Relaxed structures: TaNi6Cd

In TaNi6Cd, every Ta atom was replaced by Ti, V or Nb. Each began in the structure of TaNi6Cd, and the atoms and the lattice relaxed within its symmetry.

TaNi6Cd (P4/mmm), relaxed in LDA (VASP):
{"group": "P4/mmm", "cell": {"a": 3.615, "c": 7.209}, "sites": [["Cd", "1b", 0, 0, 0.5], ["Ni", "1c", 0.5, 0.5, 0], ["Ni", "1d", 0.5, 0.5, 0.5], ["Ni", "4i", 0, 0.5, 0.2413], ["Ta", "1a", 0, 0, 0]]}

TaNi6Cd (P4/mmm), relaxed in N12 (VASP):
{"group": "P4/mmm", "cell": {"a": 3.652, "c": 7.311}, "sites": [["Cd", "1b", 0, 0, 0.5], ["Ni", "1c", 0.5, 0.5, 0], ["Ni", "1d", 0.5, 0.5, 0.5], ["Ni", "4i", 0, 0.5, 0.2392], ["Ta", "1a", 0, 0, 0]]}

TaNi6Cd (P4/mmm), relaxed in HSE06 (our DFT code):
{"group": "P4/mmm", "cell": {"a": 3.656, "c": 7.321}, "sites": [["Cd", "1b", 0, 0, 0.5], ["Ni", "1c", 0.5, 0.5, 0], ["Ni", "1d", 0.5, 0.5, 0.5], ["Ni", "4i", 0, 0.5, 0.2384], ["Ta", "1a", 0, 0, 0]]}

TiNi6Cd (P4/mmm), spin-polarized, relaxed in PBEsol (our DFT code):
{"group": "P4/mmm", "cell": {"a": 3.609, "c": 7.242}, "sites": [["Cd", "1b", 0, 0, 0.5], ["Ni", "1c", 0.5, 0.5, 0], ["Ni", "1d", 0.5, 0.5, 0.5], ["Ni", "4i", 0, 0.5, 0.2382], ["Ti", "1a", 0, 0, 0]]}

TiNi6Cd (P4/mmm), spin-polarized, relaxed in N12 (VASP):
{"group": "P4/mmm", "cell": {"a": 3.614, "c": 7.289}, "sites": [["Cd", "1b", 0, 0, 0.5], ["Ni", "1c", 0.5, 0.5, 0], ["Ni", "1d", 0.5, 0.5, 0.5], ["Ni", "4i", 0, 0.5, 0.2363], ["Ti", "1a", 0, 0, 0]]}

TiNi6Cd (P4/mmm), spin-polarized, relaxed in r2SCAN+rVV10 (our DFT code):
{"group": "P4/mmm", "cell": {"a": 3.619, "c": 7.219}, "sites": [["Cd", "1b", 0, 0, 0.5], ["Ni", "1c", 0.5, 0.5, 0], ["Ni", "1d", 0.5, 0.5, 0.5], ["Ni", "4i", 0, 0.5, 0.2388], ["Ti", "1a", 0, 0, 0]]}

VNi6Cd (P4/mmm), relaxed in PBEsol (our DFT code):
{"group": "P4/mmm", "cell": {"a": 3.591, "c": 7.137}, "sites": [["Cd", "1b", 0, 0, 0.5], ["Ni", "1c", 0.5, 0.5, 0], ["Ni", "1d", 0.5, 0.5, 0.5], ["Ni", "4i", 0, 0.5, 0.2316], ["V", "1a", 0, 0, 0]]}

VNi6Cd (P4/mmm), relaxed in N12 (VASP):
{"group": "P4/mmm", "cell": {"a": 3.6, "c": 7.175}, "sites": [["Cd", "1b", 0, 0, 0.5], ["Ni", "1c", 0.5, 0.5, 0], ["Ni", "1d", 0.5, 0.5, 0.5], ["Ni", "4i", 0, 0.5, 0.2296], ["V", "1a", 0, 0, 0]]}

VNi6Cd (P4/mmm), relaxed in r2SCAN+rVV10 (our DFT code):
{"group": "P4/mmm", "cell": {"a": 3.595, "c": 7.118}, "sites": [["Cd", "1b", 0, 0, 0.5], ["Ni", "1c", 0.5, 0.5, 0], ["Ni", "1d", 0.5, 0.5, 0.5], ["Ni", "4i", 0, 0.5, 0.2316], ["V", "1a", 0, 0, 0]]}

VNi6Cd (P4/mmm), relaxed in HISS (our DFT code):
{"group": "P4/mmm", "cell": {"a": 3.593, "c": 7.119}, "sites": [["Cd", "1b", 0, 0, 0.5], ["Ni", "1c", 0.5, 0.5, 0], ["Ni", "1d", 0.5, 0.5, 0.5], ["Ni", "4i", 0, 0.5, 0.2278], ["V", "1a", 0, 0, 0]]}

NbNi6Cd (P4/mmm), relaxed in PBEsol (our DFT code):
{"group": "P4/mmm", "cell": {"a": 3.65, "c": 7.256}, "sites": [["Cd", "1b", 0, 0, 0.5], ["Nb", "1a", 0, 0, 0], ["Ni", "1c", 0.5, 0.5, 0], ["Ni", "1d", 0.5, 0.5, 0.5], ["Ni", "4i", 0, 0.5, 0.2413]]}

NbNi6Cd (P4/mmm), relaxed in LDA (VASP):
{"group": "P4/mmm", "cell": {"a": 3.617, "c": 7.197}, "sites": [["Cd", "1b", 0, 0, 0.5], ["Nb", "1a", 0, 0, 0], ["Ni", "1c", 0.5, 0.5, 0], ["Ni", "1d", 0.5, 0.5, 0.5], ["Ni", "4i", 0, 0.5, 0.2412]]}

NbNi6Cd (P4/mmm), relaxed in N12 (VASP):
{"group": "P4/mmm", "cell": {"a": 3.658, "c": 7.299}, "sites": [["Cd", "1b", 0, 0, 0.5], ["Nb", "1a", 0, 0, 0], ["Ni", "1c", 0.5, 0.5, 0], ["Ni", "1d", 0.5, 0.5, 0.5], ["Ni", "4i", 0, 0.5, 0.2397]]}

NbNi6Cd (P4/mmm), relaxed in r2SCAN+rVV10 (our DFT code):
{"group": "P4/mmm", "cell": {"a": 3.655, "c": 7.243}, "sites": [["Cd", "1b", 0, 0, 0.5], ["Nb", "1a", 0, 0, 0], ["Ni", "1c", 0.5, 0.5, 0], ["Ni", "1d", 0.5, 0.5, 0.5], ["Ni", "4i", 0, 0.5, 0.2418]]}

NbNi6Cd (P4/mmm), relaxed in HISS (our DFT code):
{"group": "P4/mmm", "cell": {"a": 3.643, "c": 7.278}, "sites": [["Cd", "1b", 0, 0, 0.5], ["Nb", "1a", 0, 0, 0], ["Ni", "1c", 0.5, 0.5, 0], ["Ni", "1d", 0.5, 0.5, 0.5], ["Ni", "4i", 0, 0.5, 0.2379]]}

NbNi6Cd (P4/mmm), relaxed in HSE06 (our DFT code):
{"group": "P4/mmm", "cell": {"a": 3.659, "c": 7.306}, "sites": [["Cd", "1b", 0, 0, 0.5], ["Nb", "1a", 0, 0, 0], ["Ni", "1c", 0.5, 0.5, 0], ["Ni", "1d", 0.5, 0.5, 0.5], ["Ni", "4i", 0, 0.5, 0.2384]]}
